Relaxed crystal structures

PtAsS (Pbcn), relaxed in HSE06+D3:
{"group": "Pbcn", "cell": {"a": 13.729, "b": 5.756, "c": 5.8}, "sites": [["Pt", "8d", 0.1168, 0.26, 0.168], ["As", "8d", 0.0864, 0.1282, 0.7893], ["S", "8d", 0.1566, 0.3723, 0.5403]]}

PdAsS (Pbcn), relaxed in HSE06+D3:
{"group": "Pbcn", "cell": {"a": 13.362, "b": 5.784, "c": 5.83}, "sites": [["Pd", "8d", 0.1194, 0.2599, 0.1656], ["As", "8d", 0.0885, 0.1265, 0.7873], ["S", "8d", 0.1578, 0.3709, 0.5381]]}

PtPS (Pbcn), relaxed in HSE06+D3:
{"group": "Pbcn", "cell": {"a": 13.413, "b": 5.599, "c": 5.622}, "sites": [["Pt", "8d", 0.1126, 0.2474, 0.1589], ["P", "8d", 0.0809, 0.1311, 0.7821], ["S", "8d", 0.1526, 0.3652, 0.5451]]}

PdAsSe (Pbcn), relaxed in HSE06+D3:
{"group": "Pbcn", "cell": {"a": 13.608, "b": 5.931, "c": 5.994}, "sites": [["Pd", "8d", 0.1157, 0.253, 0.1628], ["As", "8d", 0.0859, 0.1212, 0.7928], ["Se", "8d", 0.1615, 0.3719, 0.5358]]}

PtAsSe (Pbcn), relaxed in HSE06+D3:
{"group": "Pbcn", "cell": {"a": 14, "b": 5.899, "c": 5.962}, "sites": [["Pt", "8d", 0.1135, 0.2522, 0.1642], ["As", "8d", 0.0839, 0.1234, 0.7937], ["Se", "8d", 0.1606, 0.3727, 0.5377]]}
